Relaxed structures: F-43m AlSb(110) on P42/nmc HfO2(100)

2 cells of AlSb(110) on 3 of HfO2(100), with [001] along [011]; the film is strained by +2.4% and +0.1% in the plane and −0.8% along its normal. The learned potential PET-MAD placed the film on the substrate, for up to three pairs of terminations. DFT then relaxed up to 6 Å on each side of the interface, with the rest of the substrate held and the rest of the film rigid, and the same atoms of each slab alone.

The strained slab of F-43m AlSb(110) alone (22 Al and 22 Sb atoms), relaxed in r2SCAN+rVV10:
44
Lattice="3.5642 5.1523 0 -7.1284 5.1523 0 0 0 35.84" pbc="T T F"
Sb -0.413 0.677 6.874
Sb -3.977 3.253 6.875
Al -1.46 2.993 7.66
Al -5.025 5.569 7.66
Al 2.399 4.686 9.184
Al -1.165 7.262 9.185
Sb -0.283 4.705 9.29
Sb -3.848 7.281 9.29
Sb -0.308 0.797 11.411
Sb -3.872 3.373 11.411
Al -1.186 3.359 11.445
Al -4.75 5.936 11.446
Sb -0.298 4.676 13.592
Al 2.381 4.656 13.591
Al -1.183 7.232 13.591
Sb -3.862 7.253 13.592
Sb -0.298 0.812 15.755
Sb -3.862 3.388 15.755
Al -1.183 3.368 15.755
Al -4.747 5.944 15.755
Sb -0.298 4.676 17.919
Al 2.381 4.656 17.918
Al -1.183 7.232 17.918
Sb -3.862 7.253 17.919
Sb -0.298 0.812 20.082
Sb -3.862 3.388 20.082
Al -1.183 3.368 20.081
Al -4.747 5.944 20.081
Sb -0.298 4.676 22.245
Al 2.381 4.656 22.245
Al -1.183 7.232 22.245
Sb -3.862 7.253 22.245
Sb -0.313 0.791 24.425
Sb -3.877 3.367 24.425
Al -1.189 3.354 24.392
Al -4.753 5.93 24.392
Sb -0.284 4.698 26.54
Sb -3.848 7.274 26.54
Al 2.398 4.676 26.656
Al -1.166 7.252 26.656
Al -1.454 2.981 28.163
Al -5.019 5.557 28.163
Sb -0.403 0.675 28.949
Sb -3.967 3.251 28.949
